Relaxed point defects in CaZr6C2 (P-3m1)

Each is one defect in a periodic cell, named by the atoms that it adds and removes. Nearby atoms may have rearranged, and its site needn't be the most stable one. Unless it was free, the lattice is the bulk crystal's, which may come from another functional.

One interstitial He atom (C16Ca8HeZr48), relaxed in r2SCAN with the lattice free:
73
Lattice="3.3481 5.7989 -0.0002 3.3481 -5.799 -0.0002 -0.0048 0.0037 -38.3361" pbc="T T T"
Ca 3.336 -1.927 -36.669
Ca 5.012 0.975 -36.67
Ca 3.34 3.871 -36.67
Ca 1.664 0.973 -36.567
Zr 3.338 -3.863 -33.673
Zr 1.67 -0.972 -33.673
Zr 5.017 -0.967 -33.694
Zr 3.348 1.935 -33.673
Zr 5.018 -2.893 -31.251
Zr 3.35 -0.004 -31.251
Zr 6.686 -0.004 -31.251
Zr 5.018 2.899 -31.243
Zr 3.343 -3.866 -28.505
Zr 1.669 -0.967 -28.504
Zr 5.018 -0.967 -28.506
Zr 3.343 1.933 -28.505
C 3.344 0 -27.245
C 1.669 2.9 -27.245
C 5.018 2.899 -27.245
C 3.343 5.799 -27.245
Zr 3.344 -1.933 -25.997
Zr 1.67 0.967 -25.997
Zr 5.018 0.967 -25.997
Zr 3.344 3.866 -25.997
Zr 3.344 0 -23.109
Zr 1.67 2.899 -23.109
Zr 5.018 2.899 -23.109
Zr 3.344 5.799 -23.109
C 3.344 -1.933 -21.861
C 1.67 0.966 -21.861
C 5.018 0.966 -21.861
C 3.344 3.866 -21.861
Zr 3.344 -3.866 -20.614
Zr 1.67 -0.966 -20.614
Zr 5.018 -0.967 -20.614
Zr 3.344 1.933 -20.614
Zr 3.344 -1.933 -17.722
Zr 1.67 0.966 -17.722
Zr 5.018 0.966 -17.722
Zr 3.344 3.866 -17.722
C 3.344 -3.866 -16.475
C 1.67 -0.967 -16.475
C 5.018 -0.967 -16.475
C 3.344 1.933 -16.475
Zr 5.018 -2.9 -15.227
Zr 3.344 0 -15.227
Zr 6.692 0 -15.227
Zr 5.018 2.899 -15.227
Zr 3.345 -3.866 -12.339
Zr 1.67 -0.966 -12.339
Zr 5.018 -0.967 -12.339
Zr 3.344 1.933 -12.339
C 5.019 -2.9 -11.091
C 3.344 0 -11.091
C 6.693 0 -11.091
C 5.019 2.899 -11.091
Zr 3.345 -1.933 -9.831
Zr 1.67 0.966 -9.83
Zr 5.019 0.966 -9.831
Zr 3.344 3.866 -9.831
Zr 5.019 -2.891 -7.088
Zr 3.352 -0.005 -7.088
Zr 6.686 -0.005 -7.088
Zr 5.019 2.899 -7.092
Zr 3.335 -1.938 -4.652
Zr 1.671 0.967 -4.663
Zr 5.018 0.977 -4.652
Zr 3.355 3.86 -4.653
Ca 3.31 -3.843 -1.738
Ca 1.666 -0.996 -1.741
Ca 5.015 -0.962 -1.652
Ca 3.371 1.956 -1.741
He 1.667 0.971 -0.757
